Relaxed point defects in Pd2InAl (P4/mmm)

Each is one defect in a periodic cell, named by the atoms that it adds and removes. Nearby atoms may have rearranged, and its site needn't be the most stable one. Unless it was free, the lattice is the bulk crystal's, which may come from another functional.

One interstitial H atom (Al16HIn16Pd32), relaxed in r2SCAN with the lattice free:
65
Lattice="-6.1803 -6.2129 0 6.1803 0 -13.2582 24.7213 0 -26.5164" pbc="T T T"
Pd 24.716 -3.119 -36.096
Pd 27.813 -0.035 -36.078
Al 23.16 -4.66 -34.671
Al 26.258 -1.571 -34.663
Al 20.078 -4.668 -31.661
Al 23.176 -1.579 -31.653
Pd 18.523 -6.204 -30.246
Pd 21.62 -3.119 -30.228
In 17.002 -4.686 -28.358
In 23.154 -1.553 -28.358
In 20.078 -4.672 -28.344
In 20.078 -1.567 -28.344
Pd 15.603 -3.119 -26.533
Pd 18.573 -3.119 -26.533
Pd 21.582 -3.119 -26.533
Pd 21.613 -0.001 -26.533
In 13.897 -4.708 -24.685
In 17.002 -4.686 -24.708
In 17.002 -1.553 -24.708
In 20.078 -1.567 -24.722
Pd 12.367 -3.119 -22.862
Pd 15.428 -3.119 -22.862
Pd 9.272 -6.204 -22.819
Pd 18.523 -0.035 -22.819
Al 10.815 -4.66 -21.412
Al 13.897 -4.676 -21.417
Al 13.897 -1.563 -21.417
Al 16.98 -1.579 -21.412
Pd 12.357 -3.119 -19.912
Pd 15.438 -3.119 -19.912
Pd 15.446 -0.013 -19.904
Pd 18.529 -0.013 -19.904
Al 7.717 -4.676 -18.391
Al 10.799 -4.66 -18.395
Al 10.799 -1.579 -18.395
Al 13.897 -1.571 -18.403
Pd 12.355 -3.119 -16.97
Pd 12.342 -0.035 -16.988
Pd 15.452 -0.035 -16.988
Pd 9.247 -3.119 -16.946
In 4.613 -4.686 -15.099
In 7.717 -4.708 -15.123
In 10.821 -1.553 -15.099
In 7.717 -1.531 -15.123
Pd 6.011 -3.119 -13.275
H 7.717 -3.119 -13.275
Pd 6.181 -0.025 -13.275
Pd 9.252 -0.025 -13.275
Pd 12.362 -0.001 -13.275
In 1.537 -4.672 -11.464
In 4.613 -4.686 -11.45
In 4.613 -1.553 -11.45
In 7.717 -1.531 -11.427
Pd -0.018 -6.204 -9.561
Pd 3.079 -3.119 -9.58
Al 4.635 -1.579 -8.154
Al 1.537 -4.668 -8.147
Pd -0.004 -3.119 -6.637
Pd 3.077 -3.119 -6.637
Pd 3.086 -0.013 -6.646
Pd 6.168 -0.013 -6.646
Al -1.546 -4.66 -5.137
Al 1.537 -1.563 -5.133
Pd -3.089 -6.204 -3.73
Pd 0.006 -3.119 -3.688
